Relaxed surfaces of Sc11Mg4Hf5As20 (I4/m)

Miller indices refer to the conventional cell with roughly a = 12.2 Å, c = 11.0 Å. A slab's termination, or an adsorbate's site, needn't be the most stable one. Unless it was free, the lattice is the bulk crystal's, which may come from another functional.

A (001) slab (40 As, 10 Hf, 8 Mg and 22 Sc atoms), relaxed in r2SCAN with the first 40 atoms held:
80
Lattice="12.1985 0 0 0 12.1985 0 0 0 23.2838" pbc="T T F"
Sc 6.099 0 10.245
As 3.661 1.222 10.196
Sc 4.878 3.655 10.239
As 10.977 3.661 10.196
Sc 8.544 4.878 10.239
Sc 0 6.099 10.245
As 6.099 6.099 10.214
Sc 3.655 7.321 10.239
As 1.222 8.537 10.196
Sc 7.321 8.544 10.239
As 8.537 10.977 10.196
As 0 0 10.276
Sc 9.754 1.222 10.25
Sc 1.222 2.445 10.25
As 7.321 2.438 10.294
As 2.438 4.878 10.294
As 9.76 7.321 10.294
As 4.878 9.76 10.294
Sc 10.977 9.754 10.25
Sc 2.445 10.977 10.25
Hf 0 0 12.99
As 6.099 0 12.99
Mg 3.66 1.203 12.99
As 9.769 1.23 12.99
As 1.23 2.429 12.99
Hf 7.327 2.43 12.99
As 4.887 3.666 12.99
Mg 10.996 3.66 12.99
Hf 2.43 4.872 12.99
As 8.532 4.887 12.99
As 0 6.099 12.99
Sc 6.099 6.099 12.99
As 3.666 7.312 12.99
Hf 9.769 7.327 12.99
Mg 1.203 8.539 12.99
As 7.312 8.532 12.99
Hf 4.872 9.769 12.99
As 10.968 9.769 12.99
As 2.429 10.968 12.99
Mg 8.539 10.996 12.99
As 6.099 0 7.388
As 9.775 1.207 7.402
As 1.207 2.424 7.402
As 4.862 3.67 7.404
As 8.528 4.862 7.404
As 0 6.099 7.388
As 3.67 7.336 7.404
As 7.336 8.528 7.404
As 10.992 9.775 7.402
As 2.424 10.992 7.402
Sc 0 0 7.618
Hf 3.666 1.231 7.643
Mg 7.296 2.438 7.609
Hf 10.968 3.666 7.643
Mg 2.438 4.902 7.609
Mg 9.76 7.296 7.609
Hf 1.231 8.532 7.643
Mg 4.902 9.76 7.609
Hf 8.532 10.968 7.643
Hf 6.099 6.099 7.651
Sc 6.099 0 15.628
Sc 9.761 1.224 15.627
Sc 1.224 2.437 15.627
Sc 4.871 3.639 15.626
Sc 8.56 4.871 15.626
Sc 0 6.099 15.628
Sc 3.639 7.328 15.626
Sc 7.328 8.56 15.626
Sc 10.975 9.761 15.627
Sc 2.437 10.975 15.627
As 0 0 15.719
As 7.322 2.439 15.731
As 2.439 4.877 15.731
As 9.76 7.322 15.731
As 4.877 9.76 15.731
As 6.099 6.099 15.841
As 3.659 1.217 15.959
As 10.982 3.659 15.959
As 1.217 8.539 15.959
As 8.539 10.982 15.959

A (130) slab (60 As, 15 Hf, 12 Mg and 33 Sc atoms), relaxed in r2SCAN with the first 48 atoms held:
120
Lattice="10.9796 0 0 -5.4898 19.2876 0 0 0 26.191" pbc="T T F"
Sc -2.739 15.816 10.976
As 0 15.829 10.964
Sc 2.739 15.816 10.976
As 5.49 15.811 10.962
As -2.794 13.113 11.358
Mg 0 13.132 11.362
As 2.794 13.113 11.358
Hf 5.49 13.105 11.364
Sc -2.75 10.421 11.742
As 0 10.406 11.747
Sc 2.75 10.421 11.742
As 5.49 10.409 11.729
Sc 0 7.715 12.128
As 2.776 7.715 12.128
Hf 5.49 7.715 12.128
As 8.204 7.715 12.128
As 0 5.024 12.509
Sc 2.75 5.01 12.514
As 5.49 5.021 12.527
Sc 8.229 5.01 12.514
Mg 0 2.298 12.894
As 2.794 2.317 12.899
Hf 5.49 2.325 12.892
As 8.186 2.317 12.899
Sc -2.75 18.902 13.28
As 0 18.907 13.294
Sc 2.75 18.902 13.28
As 5.49 18.889 13.292
As -2.696 16.201 13.669
Hf 0 16.194 13.661
As 2.696 16.201 13.669
Mg 5.49 16.196 13.687
Sc -2.745 13.501 14.057
As 0 13.501 14.057
Sc 2.745 13.501 14.057
As 5.49 13.501 14.057
As -2.696 10.802 14.445
As 2.696 10.802 14.445
Mg 5.49 10.807 14.426
Hf 0 10.808 14.453
As 0 8.096 14.819
Sc 2.75 8.101 14.834
As 5.49 8.114 14.822
Sc 8.229 8.101 14.834
Hf 0 5.39 15.221
As 2.696 5.398 15.215
Mg 5.49 5.417 15.22
As 8.284 5.398 15.215
As 2.908 1.421 7.336
As 8.071 1.421 7.336
Mg 0 1.228 7.603
Hf 5.49 1.093 7.748
As 0 17.864 7.71
As 5.49 17.962 7.85
Sc -2.767 18.074 8.006
Sc 2.767 18.074 8.006
As -2.698 15.355 8.185
As 2.698 15.355 8.185
Sc 5.49 15.347 8.383
As 0 12.653 8.472
Hf 0 15.306 8.482
As 5.49 12.695 8.604
Sc -2.74 12.707 8.765
Sc 2.74 12.707 8.765
As -2.663 10.014 8.928
As 2.663 10.014 8.928
Mg 5.49 10.037 9.114
Hf 0 10.057 9.218
As 0 7.349 9.322
As 5.49 7.366 9.381
Sc 2.76 7.372 9.524
Sc 8.22 7.372 9.524
As 2.655 4.686 9.709
As 8.324 4.686 9.709
Mg 5.49 4.768 9.881
Sc 2.723 2.007 10.031
Sc 8.256 2.007 10.031
Hf 0 4.762 9.985
As 0 1.992 10.114
As 5.49 1.985 10.167
Mg 0 18.517 10.53
As -2.789 18.531 10.606
As 2.789 18.531 10.606
Hf 5.49 18.549 10.592
As 0 2.677 15.535
As 5.49 2.674 15.541
Sc 2.705 2.71 15.583
Sc 8.275 2.71 15.583
As -2.769 19.244 16.073
Sc 0 19.204 16.135
As 2.769 19.244 16.073
Hf 5.49 19.209 16.204
Sc -2.75 16.47 16.262
Sc 2.75 16.47 16.262
As 0 16.531 16.399
As 5.49 16.538 16.528
Hf 5.49 13.828 16.584
Mg 0 13.826 16.677
As -2.822 13.884 16.861
As 2.822 13.884 16.861
Sc -2.748 11.181 17.041
Sc 2.748 11.181 17.041
As 0 11.184 17.186
Hf 5.49 8.508 17.341
As 5.49 11.227 17.33
Mg 0 8.497 17.459
As 2.825 8.553 17.614
As 8.155 8.553 17.614
Sc 2.74 5.892 17.793
Sc 8.239 5.892 17.793
As 0 5.837 17.941
Hf 5.49 3.19 18.05
As 5.49 5.892 18.082
Mg 0 3.127 18.164
As 2.822 3.276 18.358
As 8.158 3.276 18.358
Sc 2.751 0.758 18.594
Sc 8.228 0.758 18.594
As 0 0.472 18.812
As 5.49 0.606 18.834
